Relaxed structures from a DFT study of these cases:
- the reaction SiMe3(NMe2) → C5H14NSi* + H* (by C-H scission; SiMe3(NMe2) = (dimethylamino)trimethylsilane) on bare W(110)
- the reaction SiMe3(NMe2) → SiMe3* + NMe2* (SiMe3(NMe2) = (dimethylamino)trimethylsilane) on bare W(110)
- (dimethylamino)trimethylsilane adsorbed on bare W(110)

They can include metastable forms and reference structures, such as a clean host or a free molecule. Learned potentials proposed many of the starting structures, and made any amorphous part.

A slab (C5H15NSiW64), relaxed in r2SCAN+rVV10 with the first 32 atoms held:
86
Lattice="10.9511 0 0 -3.6504 10.3248 0 0 0 27.5" pbc="T T F"
W 0.913 1.291 6
W 3.65 1.291 6
W 6.388 1.291 6
W 9.126 1.291 6
W 0 3.872 6
W 2.738 3.872 6
W 5.476 3.872 6
W 8.213 3.872 6
W -0.913 6.453 6
W 1.825 6.453 6
W 4.563 6.453 6
W 7.301 6.453 6
W -1.825 9.034 6
W 0.913 9.034 6
W 3.65 9.034 6
W 6.388 9.034 6
W 0 0 8.235
W 2.738 0 8.235
W 5.476 0 8.235
W 8.213 0 8.235
W -0.913 2.581 8.235
W 1.825 2.581 8.235
W 4.563 2.581 8.235
W 7.301 2.581 8.235
W -1.825 5.162 8.235
W 0.913 5.162 8.235
W 3.65 5.162 8.235
W 6.388 5.162 8.235
W -2.738 7.744 8.235
W 0 7.744 8.235
W 2.738 7.744 8.235
W 5.476 7.744 8.235
W 0.913 1.289 10.474
W 3.649 1.292 10.472
W 6.389 1.292 10.478
W 9.127 1.289 10.481
W 0.002 3.873 10.473
W 2.737 3.874 10.473
W 5.476 3.871 10.479
W 8.213 3.87 10.477
W -0.909 6.454 10.48
W 1.809 6.465 10.492
W 4.561 6.452 10.473
W 7.299 6.453 10.472
W -1.811 9.024 10.487
W 0.913 9.031 10.48
W 3.65 9.031 10.474
W 6.389 9.034 10.474
W 2.739 0.022 12.627
W 5.492 0.021 12.612
W 8.222 0.002 12.642
W 10.945 0.004 12.638
W 1.825 2.58 12.629
W 4.566 2.59 12.643
W 7.3 2.582 12.65
W 10.04 2.573 12.642
W 9.113 5.14 12.612
W 0.898 5.155 12.648
W 3.656 5.158 12.623
W 6.381 5.156 12.643
W 5.476 7.744 12.629
W 8.192 7.735 12.626
W 2.739 7.76 12.648
W 0.004 7.74 12.777
H 3.131 7.34 15.036
H -2.442 8.03 14.958
H -1.087 9.949 14.954
H 1.415 4.92 15.051
N -0.324 7.973 15.158
H -1.768 6.411 15.327
H 0.664 9.856 15.328
C -1.671 7.475 15.53
C -0.307 9.409 15.528
H 2.683 8.86 15.84
H -0.162 4.847 15.866
C 0.845 5.26 15.933
C 2.627 7.774 15.917
Si 0.916 7.1 16.188
H -1.893 7.675 16.586
H -0.573 9.553 16.583
H 1.34 4.782 16.786
H 3.248 7.472 16.768
C 0.478 7.424 17.985
H -0.501 7.039 18.273
H 0.529 8.477 18.263
H 1.218 6.898 18.594

A slab (C5H15NSiW64), relaxed in r2SCAN+rVV10 with the first 32 atoms held:
86
Lattice="10.9511 0 0 -3.6504 10.3248 0 0 0 27.5" pbc="T T F"
W 0.913 1.291 6
W 3.65 1.291 6
W 6.388 1.291 6
W 9.126 1.291 6
W 0 3.872 6
W 2.738 3.872 6
W 5.476 3.872 6
W 8.213 3.872 6
W -0.913 6.453 6
W 1.825 6.453 6
W 4.563 6.453 6
W 7.301 6.453 6
W -1.825 9.034 6
W 0.913 9.034 6
W 3.65 9.034 6
W 6.388 9.034 6
W 0 0 8.235
W 2.738 0 8.235
W 5.476 0 8.235
W 8.213 0 8.235
W -0.913 2.581 8.235
W 1.825 2.581 8.235
W 4.563 2.581 8.235
W 7.301 2.581 8.235
W -1.825 5.162 8.235
W 0.913 5.162 8.235
W 3.65 5.162 8.235
W 6.388 5.162 8.235
W -2.738 7.744 8.235
W 0 7.744 8.235
W 2.738 7.744 8.235
W 5.476 7.744 8.235
W 0.913 1.289 10.476
W 3.649 1.292 10.477
W 6.388 1.29 10.483
W 9.127 1.291 10.48
W 0.002 3.871 10.478
W 2.736 3.874 10.477
W 5.475 3.871 10.477
W 8.213 3.873 10.478
W -0.912 6.45 10.48
W 1.822 6.453 10.48
W 4.564 6.452 10.473
W 7.299 6.454 10.474
W -1.822 9.032 10.479
W 0.913 9.036 10.476
W 3.652 9.032 10.48
W 6.389 9.035 10.477
W 2.737 0.01 12.637
W 5.48 0.007 12.637
W 8.216 0.001 12.649
W 1.826 2.573 12.639
W 4.561 2.584 12.644
W 7.299 2.578 12.643
W 10.037 2.571 12.633
W 3.658 5.167 12.636
W 6.381 5.162 12.637
W 9.111 5.154 12.634
W 5.479 7.744 12.646
W 8.203 7.744 12.632
W 2.756 7.751 12.625
W -3.648 10.323 12.645
W 0.918 5.152 12.658
W -0.003 7.752 12.668
H -0.117 7.711 14.789
H 0.724 5.193 14.961
H 8.437 5.142 15.306
H 1.353 8.057 15.751
H 2.063 5.842 15.941
C 0.306 7.762 15.855
H 9.418 3.865 16.036
C 1.027 5.501 16.008
C 8.769 4.715 16.263
H -0.263 8.565 16.322
N 0.157 6.518 16.519
H -2.7 7.927 16.456
H 0.978 4.587 16.602
H 7.871 4.323 16.75
Si -1.345 6.024 17.296
C -2.437 7.525 17.438
H 7.579 7.248 17.933
H -1.98 8.324 18.025
H -0.225 4.477 18.886
C -0.913 5.322 18.969
H 9.143 4.963 19.482
H -0.439 6.076 19.601

A slab (C5H15NSiW64), relaxed in r2SCAN+rVV10 with the first 32 atoms held:
86
Lattice="10.9511 0 0 -3.6504 10.3248 0 0 0 27.5" pbc="T T F"
W 0.913 1.291 6
W 3.65 1.291 6
W 6.388 1.291 6
W 9.126 1.291 6
W 0 3.872 6
W 2.738 3.872 6
W 5.476 3.872 6
W 8.213 3.872 6
W -0.913 6.453 6
W 1.825 6.453 6
W 4.563 6.453 6
W 7.301 6.453 6
W -1.825 9.034 6
W 0.913 9.034 6
W 3.65 9.034 6
W 6.388 9.034 6
W 0 0 8.235
W 2.738 0 8.235
W 5.476 0 8.235
W 8.213 0 8.235
W -0.913 2.581 8.235
W 1.825 2.581 8.235
W 4.563 2.581 8.235
W 7.301 2.581 8.235
W -1.825 5.162 8.235
W 0.913 5.162 8.235
W 3.65 5.162 8.235
W 6.388 5.162 8.235
W -2.738 7.744 8.235
W 0 7.744 8.235
W 2.738 7.744 8.235
W 5.476 7.744 8.235
W 0.915 1.29 10.477
W 3.648 1.29 10.482
W 6.372 1.302 10.486
W 9.124 1.291 10.473
W 0 3.872 10.47
W 2.752 3.861 10.49
W 5.473 3.867 10.48
W 8.214 3.87 10.474
W -0.912 6.452 10.477
W 1.827 6.451 10.472
W 4.56 6.454 10.475
W 7.302 6.455 10.478
W -1.825 9.034 10.478
W 0.913 9.034 10.473
W 3.652 9.035 10.471
W 6.387 9.036 10.48
W 1.814 2.578 12.63
W 7.308 2.591 12.631
W 10.033 2.579 12.632
W -1.816 5.162 12.643
W 0.91 5.165 12.633
W 3.65 5.183 12.627
W 6.403 5.178 12.613
W 0.003 7.731 12.63
W 2.737 7.749 12.641
W 8.213 7.742 12.643
W 5.477 7.752 12.641
W 1.832 10.314 12.612
W 4.563 10.322 12.64
W 7.29 10.322 12.636
W -0.914 10.317 12.651
W 4.559 2.574 12.795
H -1.155 10.157 14.971
H 6.773 2.816 15.119
H 1.443 3.057 15.058
N 4.653 2.745 15.212
H 3.627 4.617 15.188
H 5.406 4.729 15.215
H 6.109 1.215 15.516
H 0.532 9.888 15.498
C 4.545 4.177 15.6
C 5.988 2.286 15.681
C 3.239 0.045 15.761
C 1.754 2.747 16.066
Si 3.379 1.851 16.181
H 0.963 2.089 16.438
H -0.81 9.849 16.64
H 6.134 2.522 16.741
H 1.755 3.653 16.677
H 4.523 4.299 16.691
C 3.9 1.891 17.985
H 4.739 1.224 18.192
H 4.151 2.883 18.365
H 3.05 1.53 18.572

A slab (C5H15NSiW64), relaxed in r2SCAN+rVV10 with the first 32 atoms held:
86
Lattice="10.9511 0 0 -3.6504 10.3248 0 0 0 27.5" pbc="T T F"
W 0.913 1.291 6
W 3.65 1.291 6
W 6.388 1.291 6
W 9.126 1.291 6
W 0 3.872 6
W 2.738 3.872 6
W 5.476 3.872 6
W 8.213 3.872 6
W -0.913 6.453 6
W 1.825 6.453 6
W 4.563 6.453 6
W 7.301 6.453 6
W -1.825 9.034 6
W 0.913 9.034 6
W 3.65 9.034 6
W 6.388 9.034 6
W 0 0 8.235
W 2.738 0 8.235
W 5.476 0 8.235
W 8.213 0 8.235
W -0.913 2.581 8.235
W 1.825 2.581 8.235
W 4.563 2.581 8.235
W 7.301 2.581 8.235
W -1.825 5.162 8.235
W 0.913 5.162 8.235
W 3.65 5.162 8.235
W 6.388 5.162 8.235
W -2.738 7.744 8.235
W 0 7.744 8.235
W 2.738 7.744 8.235
W 5.476 7.744 8.235
W 0.913 1.293 10.474
W 3.651 1.293 10.479
W 6.375 1.3 10.487
W 9.125 1.291 10.474
W 0.002 3.872 10.474
W 2.754 3.861 10.491
W 5.473 3.87 10.481
W 8.216 3.871 10.472
W -0.913 6.453 10.479
W 1.826 6.45 10.473
W 4.561 6.451 10.474
W 7.302 6.454 10.477
W -1.826 9.033 10.477
W 0.914 9.032 10.472
W 3.65 9.035 10.473
W 6.387 9.034 10.481
W 10.944 0 12.645
W -0.911 2.58 12.632
W 1.825 2.565 12.642
W 7.321 2.588 12.629
W -1.82 5.169 12.642
W 0.906 5.164 12.625
W 3.664 5.17 12.649
W 6.403 5.185 12.611
W -2.736 7.744 12.65
W -0.003 7.734 12.642
W 2.738 7.746 12.628
W 5.475 7.753 12.641
W -0.929 10.306 12.613
W 1.825 10.301 12.626
W 4.57 10.321 12.638
W 4.559 2.583 12.777
H 7.011 2.248 14.923
H 5.613 0.356 14.96
H 3.147 5.402 15.027
H 1.467 2.818 15.126
N 4.897 2.35 15.16
H 3.862 0.493 15.319
H 6.379 3.877 15.336
C 4.843 0.915 15.529
C 6.261 2.811 15.517
H 4.758 5.499 15.773
C 3.754 5.089 15.893
C 1.984 2.566 16.063
H 1.93 1.484 16.191
Si 3.701 3.259 16.213
H 5.096 0.763 16.586
H 6.498 2.583 16.564
H 3.294 5.594 16.75
H 1.382 3.024 16.856
C 4.234 3.018 17.997
H 5.18 3.51 18.23
H 4.305 1.974 18.307
H 3.47 3.484 18.626

A slab (C5H15NSiW64), relaxed in r2SCAN+rVV10 with the first 32 atoms held:
86
Lattice="10.9511 0 0 -3.6504 10.3248 0 0 0 27.5" pbc="T T F"
W 0.913 1.291 6
W 3.65 1.291 6
W 6.388 1.291 6
W 9.126 1.291 6
W 0 3.872 6
W 2.738 3.872 6
W 5.476 3.872 6
W 8.213 3.872 6
W -0.913 6.453 6
W 1.825 6.453 6
W 4.563 6.453 6
W 7.301 6.453 6
W -1.825 9.034 6
W 0.913 9.034 6
W 3.65 9.034 6
W 6.388 9.034 6
W 0 0 8.235
W 2.738 0 8.235
W 5.476 0 8.235
W 8.213 0 8.235
W -0.913 2.581 8.235
W 1.825 2.581 8.235
W 4.563 2.581 8.235
W 7.301 2.581 8.235
W -1.825 5.162 8.235
W 0.913 5.162 8.235
W 3.65 5.162 8.235
W 6.388 5.162 8.235
W -2.738 7.744 8.235
W 0 7.744 8.235
W 2.738 7.744 8.235
W 5.476 7.744 8.235
W 0.914 1.289 10.475
W 3.65 1.292 10.477
W 6.389 1.291 10.483
W 9.128 1.29 10.48
W 0.001 3.872 10.479
W 2.735 3.874 10.476
W 5.475 3.872 10.477
W 8.214 3.873 10.479
W -0.912 6.45 10.481
W 1.822 6.454 10.478
W 4.564 6.453 10.473
W 7.299 6.454 10.473
W -1.822 9.032 10.479
W 0.912 9.036 10.476
W 3.652 9.033 10.479
W 6.388 9.035 10.476
W 2.737 0.01 12.638
W 5.48 0.007 12.636
W 8.216 0.001 12.648
W 1.826 2.574 12.64
W 4.56 2.582 12.644
W 7.297 2.577 12.642
W 10.036 2.569 12.632
W 3.656 5.167 12.635
W 6.378 5.161 12.634
W 9.112 5.154 12.64
W 5.48 7.744 12.646
W 8.204 7.746 12.629
W 2.756 7.751 12.624
W -3.648 10.324 12.644
W 0.92 5.153 12.658
W -0.002 7.754 12.669
H -0.08 7.712 14.816
H 0.737 5.205 14.932
H 8.475 5.441 15.187
H 1.413 8.027 15.749
H 9.328 4.009 15.802
H 2.101 5.792 15.919
C 0.364 7.745 15.872
C 1.057 5.475 15.986
C 8.735 4.878 16.099
H -0.181 8.55 16.363
H 7.79 4.506 16.505
N 0.216 6.496 16.533
H 0.993 4.543 16.55
H -2.576 8.054 16.682
Si -1.304 6.004 17.275
C -2.305 7.538 17.607
H 7.714 7.262 18.107
H -1.782 8.245 18.254
H -0.274 4.218 18.667
C -0.904 5.091 18.85
H 9.132 4.734 19.328
H -0.382 5.738 19.558

A slab (C5H15NSiW64), relaxed in r2SCAN+rVV10 with the first 32 atoms held:
86
Lattice="10.9511 0 0 -3.6504 10.3248 0 0 0 27.5" pbc="T T F"
W 0.913 1.291 6
W 3.65 1.291 6
W 6.388 1.291 6
W 9.126 1.291 6
W 0 3.872 6
W 2.738 3.872 6
W 5.476 3.872 6
W 8.213 3.872 6
W -0.913 6.453 6
W 1.825 6.453 6
W 4.563 6.453 6
W 7.301 6.453 6
W -1.825 9.034 6
W 0.913 9.034 6
W 3.65 9.034 6
W 6.388 9.034 6
W 0 0 8.235
W 2.738 0 8.235
W 5.476 0 8.235
W 8.213 0 8.235
W -0.913 2.581 8.235
W 1.825 2.581 8.235
W 4.563 2.581 8.235
W 7.301 2.581 8.235
W -1.825 5.162 8.235
W 0.913 5.162 8.235
W 3.65 5.162 8.235
W 6.388 5.162 8.235
W -2.738 7.744 8.235
W 0 7.744 8.235
W 2.738 7.744 8.235
W 5.476 7.744 8.235
W 0.913 1.29 10.479
W 3.651 1.291 10.473
W 6.39 1.291 10.471
W 9.125 1.292 10.48
W 0.002 3.871 10.477
W 2.735 3.871 10.482
W 5.46 3.883 10.486
W 8.213 3.872 10.472
W 1.84 6.442 10.49
W 4.56 6.448 10.48
W -0.912 6.453 10.47
W 7.301 6.451 10.474
W -1.824 9.033 10.478
W 0.914 9.032 10.472
W 3.648 9.035 10.475
W 6.389 9.036 10.479
W 5.475 0.004 12.643
W 8.214 0.008 12.641
W 4.571 2.57 12.61
W 7.302 2.578 12.639
W 10.027 2.578 12.636
W 0.902 5.161 12.629
W 6.396 5.171 12.631
W 9.121 5.161 12.633
W -2.73 7.742 12.643
W -0.003 7.747 12.633
W 2.738 7.765 12.626
W 5.489 7.758 12.615
W -0.909 10.311 12.629
W 7.299 10.322 12.643
W 1.823 2.574 12.653
W 3.646 5.156 12.796
H 1.526 2.448 14.937
H 5.864 5.359 15.129
H 0.576 5.73 15.06
N 3.743 5.314 15.215
H 2.739 7.198 15.213
H 4.518 7.288 15.231
H 3.219 2.141 15.442
H 5.179 3.764 15.507
C 3.652 6.744 15.616
C 2.285 2.632 15.722
C 5.07 4.834 15.682
C 0.846 5.355 16.06
Si 2.454 4.428 16.17
H 0.031 4.697 16.371
H 1.884 2.097 16.591
H 5.216 5.057 16.746
H 0.849 6.229 16.718
H 3.638 6.855 16.708
C 2.974 4.431 17.974
H 3.796 3.74 18.171
H 3.252 5.411 18.365
H 2.116 4.085 18.557

A slab (C5H15NSiW64), relaxed in r2SCAN+rVV10 with the first 32 atoms held:
86
Lattice="10.9511 0 0 -3.6504 10.3248 0 0 0 27.5" pbc="T T F"
W 0.913 1.291 6
W 3.65 1.291 6
W 6.388 1.291 6
W 9.126 1.291 6
W 0 3.872 6
W 2.738 3.872 6
W 5.476 3.872 6
W 8.213 3.872 6
W -0.913 6.453 6
W 1.825 6.453 6
W 4.563 6.453 6
W 7.301 6.453 6
W -1.825 9.034 6
W 0.913 9.034 6
W 3.65 9.034 6
W 6.388 9.034 6
W 0 0 8.235
W 2.738 0 8.235
W 5.476 0 8.235
W 8.213 0 8.235
W -0.913 2.581 8.235
W 1.825 2.581 8.235
W 4.563 2.581 8.235
W 7.301 2.581 8.235
W -1.825 5.162 8.235
W 0.913 5.162 8.235
W 3.65 5.162 8.235
W 6.388 5.162 8.235
W -2.738 7.744 8.235
W 0 7.744 8.235
W 2.738 7.744 8.235
W 5.476 7.744 8.235
W 0.906 1.278 10.46
W 3.645 1.293 10.485
W 6.372 1.302 10.487
W 9.122 1.293 10.473
W 0.007 3.867 10.485
W 2.747 3.858 10.489
W 5.472 3.873 10.484
W 8.216 3.872 10.47
W 1.826 6.447 10.482
W -0.909 6.452 10.479
W 4.577 6.462 10.459
W 7.305 6.45 10.477
W -1.824 9.03 10.474
W 0.911 9.032 10.471
W 3.649 9.035 10.48
W 6.388 9.033 10.485
W 0.014 0.008 12.626
W 2.728 0.009 12.626
W 7.309 2.585 12.626
W 10.029 2.576 12.635
W -1.82 5.156 12.643
W 3.675 5.153 12.632
W 6.383 5.158 12.63
W -2.736 7.742 12.643
W 0.012 7.741 12.648
W 5.49 7.729 12.642
W 2.719 7.751 12.648
W 1.798 10.321 12.627
W 8.212 0.009 12.662
W 1.835 2.597 12.667
W 0.877 5.176 12.67
W 4.604 2.539 12.814
H 4.208 8.643 13.733
C 2.202 4.198 14.314
H 3.098 4.907 14.54
H 1.368 4.782 14.799
N 4.505 2.558 15.18
H 4.212 0.451 15.357
H 1.865 0.614 15.407
H 6.479 3.269 15.44
H 5.892 0.996 15.496
H 5.254 4.539 15.455
Si 2.782 2.97 15.638
C 4.857 1.231 15.759
C 5.471 3.522 15.78
C 1.768 1.468 16.077
H 0.712 1.755 16.06
H 4.769 1.252 16.854
H 5.44 3.468 16.874
H 2.019 1.159 17.097
H 3.316 4.941 17.112
C 2.818 3.976 17.222
H 1.783 4.168 17.52
H 3.294 3.435 18.043

A slab (C5H15NSiW64), relaxed in r2SCAN+rVV10 with the first 32 atoms held:
86
Lattice="10.9511 0 0 -3.6504 10.3248 0 0 0 27.5" pbc="T T F"
W 0.913 1.291 6
W 3.65 1.291 6
W 6.388 1.291 6
W 9.126 1.291 6
W 0 3.872 6
W 2.738 3.872 6
W 5.475 3.872 6
W 8.213 3.872 6
W -0.913 6.453 6
W 1.825 6.453 6
W 4.563 6.453 6
W 7.301 6.453 6
W -1.825 9.034 6
W 0.913 9.034 6
W 3.65 9.034 6
W 6.388 9.034 6
W 0 0 8.235
W 2.738 0 8.235
W 5.476 0 8.235
W 8.213 0 8.235
W -0.913 2.581 8.235
W 1.825 2.581 8.235
W 4.563 2.581 8.235
W 7.301 2.581 8.235
W -1.825 5.162 8.235
W 0.913 5.162 8.235
W 3.65 5.162 8.235
W 6.388 5.162 8.235
W -2.738 7.744 8.235
W 0 7.744 8.235
W 2.738 7.744 8.235
W 5.475 7.744 8.235
W 0.913 1.287 10.475
W 3.653 1.289 10.462
W 6.389 1.295 10.467
W 9.135 1.288 10.485
W -0.002 3.87 10.473
W 2.74 3.872 10.469
W 5.477 3.87 10.475
W 8.209 3.872 10.472
W -0.924 6.456 10.469
W 1.814 6.461 10.485
W 4.557 6.463 10.484
W 7.288 6.457 10.48
W -1.821 9.031 10.482
W 0.92 9.026 10.479
W 3.668 9.03 10.48
W 6.397 9.03 10.489
W 2.759 0.016 12.614
W 5.482 0.036 12.607
W 8.204 0.019 12.604
W 1.834 2.575 12.624
W 4.561 2.589 12.633
W 7.31 2.591 12.642
W 10.026 2.597 12.62
W 0.903 5.123 12.61
W 3.643 5.141 12.618
W 6.392 5.149 12.629
W 9.112 5.172 12.627
W -2.707 7.74 12.65
W 0.013 0.012 12.743
W 2.703 7.707 12.7
W 5.439 7.736 12.742
W 0.011 7.774 12.728
N 1.372 7.758 14.468
H -0.115 0.938 14.661
H 4.537 7.547 14.674
H 1.281 5.639 14.841
Si 7.052 8.557 14.838
H 1.474 9.885 14.813
C 10.739 0.072 15.375
C 1.341 6.598 15.379
C 5.347 7.871 15.388
C 1.423 8.928 15.36
H 9.82 0.305 15.917
H 8.264 6.651 15.943
H 0.656 0.205 16.026
H 2.258 6.547 15.982
H 0.474 6.658 16.047
H 5.527 6.975 15.987
H -1.705 8.123 15.959
H 4.854 8.639 15.988
H 2.301 8.875 16.015
H 0.521 8.994 15.981
C -2.717 7.734 16.077
H 7.886 7.957 17.092

A slab (C5H15NSiW64), relaxed in r2SCAN+rVV10 with the first 32 atoms held:
86
Lattice="10.9511 0 0 -3.6504 10.3248 0 0 0 27.5" pbc="T T F"
W 0.913 1.291 6
W 3.65 1.291 6
W 6.388 1.291 6
W 9.126 1.291 6
W 0 3.872 6
W 2.738 3.872 6
W 5.476 3.872 6
W 8.213 3.872 6
W -0.913 6.453 6
W 1.825 6.453 6
W 4.563 6.453 6
W 7.301 6.453 6
W -1.825 9.034 6
W 0.913 9.034 6
W 3.65 9.034 6
W 6.388 9.034 6
W 0 0 8.235
W 2.738 0 8.235
W 5.476 0 8.235
W 8.213 0 8.235
W -0.913 2.581 8.235
W 1.825 2.581 8.235
W 4.563 2.581 8.235
W 7.301 2.581 8.235
W -1.825 5.162 8.235
W 0.913 5.162 8.235
W 3.65 5.162 8.235
W 6.388 5.162 8.235
W -2.738 7.744 8.235
W 0 7.744 8.235
W 2.738 7.744 8.235
W 5.476 7.744 8.235
W 0.913 1.287 10.476
W 3.653 1.289 10.462
W 6.389 1.295 10.468
W 9.135 1.287 10.484
W -0.003 3.87 10.473
W 2.74 3.871 10.468
W 5.477 3.87 10.475
W 8.209 3.872 10.472
W -0.923 6.456 10.469
W 1.814 6.462 10.485
W 4.557 6.463 10.484
W 7.288 6.457 10.479
W -1.821 9.031 10.482
W 0.92 9.026 10.478
W 3.668 9.03 10.48
W 6.396 9.029 10.489
W 2.759 0.016 12.614
W 5.482 0.036 12.607
W 8.203 0.019 12.604
W 1.834 2.575 12.624
W 4.561 2.589 12.633
W 7.31 2.591 12.642
W 10.026 2.596 12.62
W 0.904 5.122 12.609
W 3.643 5.141 12.618
W 6.392 5.149 12.629
W 9.112 5.172 12.626
W -2.707 7.74 12.65
W 0.012 0.012 12.743
W 2.704 7.707 12.7
W 5.439 7.736 12.744
W 0.011 7.774 12.727
N 1.371 7.755 14.468
H -0.117 0.939 14.661
H 4.538 7.549 14.673
H 1.294 5.635 14.836
Si 7.054 8.557 14.838
H 1.452 9.882 14.815
C 10.745 0.072 15.375
C 1.341 6.594 15.376
C 5.349 7.871 15.387
C 1.423 8.925 15.361
H 9.829 0.302 15.923
H 8.262 6.65 15.944
H 0.666 0.205 16.02
H 2.253 6.548 15.987
H 0.468 6.647 16.037
H 5.527 6.976 15.986
H -1.702 8.119 15.956
H 4.856 8.64 15.986
H 2.311 8.88 16.003
H 0.53 8.977 15.997
C -2.715 7.732 16.077
H 7.89 7.958 17.092
